Relaxed point defects in Zr7N8 (P-1)

Each is one defect in a periodic cell, named by the atoms that it adds and removes. Nearby atoms may have rearranged, and its site needn't be the most stable one. Unless it was free, the lattice is the bulk crystal's, which may come from another functional.

Se in place of one N atom (N39SeZr35), relaxed in r2SCAN:
75
Lattice="4.6391 -5.8349 6.1711 7.4571 0.3177 -6.1756 0.8671 4.8729 12.3487" pbc="T T T"
N 4.532 0.773 -1.892
N 7.515 -0.668 -1.049
Zr 8.286 1.418 -0.825
Zr 12.09 -5.51 0
Zr 5.582 -0.025 0.031
N 7.435 -3.456 0.398
N 6.509 2.048 0.401
Zr 2.884 -1.405 0.849
Zr 8.482 -1.421 0.84
N 10.169 -4.858 1.057
N 3.669 0.667 1.072
N 9.243 0.653 1.083
Zr 5.602 -2.831 1.61
N 0.997 -0.834 1.897
N 6.611 -0.848 1.908
Zr 8.301 -4.347 2.302
Zr 1.848 1.15 2.325
Zr 7.398 1.179 2.329
N 9.237 -2.382 2.673
N 3.689 -2.29 2.71
N 8.31 3.217 2.689
N 6.532 -3.536 3.482
N 5.604 1.977 3.474
Zr 1.888 -1.502 3.861
Zr 7.465 -1.516 3.869
N 2.705 0.51 4.306
N 8.207 0.543 4.322
Zr 10.151 -3.241 4.548
Zr 4.615 -2.995 4.579
Se 10.931 -0.812 4.618
Zr 3.7 2.509 4.593
Zr 9.245 2.537 4.602
N 5.617 -0.995 5.098
Zr 7.298 -4.444 5.349
Zr 6.359 1.093 5.339
N 2.788 -2.385 5.786
N 8.357 -2.408 5.77
N 7.401 3.145 5.778
Zr 3.701 -0.33 6.188
Zr 9.118 -0.268 6.353
N 5.546 -3.798 6.574
N 4.606 1.729 6.59
N 10.163 1.758 6.597
Zr 6.542 -1.788 6.964
Zr 5.629 3.772 6.999
N 7.305 0.362 7.271
Zr 9.291 -3.182 7.743
Zr 3.727 -3.188 7.774
Zr 2.765 2.341 7.766
Zr 8.338 2.402 7.791
N 4.732 -1.175 8.019
N 10.276 -1.164 8.045
Zr 5.519 0.854 8.513
Zr 11.093 0.869 8.496
N 7.437 -2.643 8.833
N 6.423 2.905 8.877
N 4.68 -3.877 9.647
N 3.704 1.703 9.661
N 9.286 1.672 9.661
Zr 5.793 -1.861 9.937
Zr 11.137 -1.816 10.012
Zr 4.614 3.688 10.01
N 6.406 0.223 10.47
N 11.952 0.199 10.472
Zr 7.396 2.234 10.756
N 9.309 -1.311 11.276
N 2.762 4.201 11.292
Zr 10.073 0.764 11.517
Zr 4.602 0.989 11.591
N 6.499 -2.704 11.952
N 5.566 2.868 11.968
Zr 7.381 -0.642 12.335
Zr 4.725 -2.065 13.194
N 5.468 0.025 13.414
N 8.388 -1.497 14.214
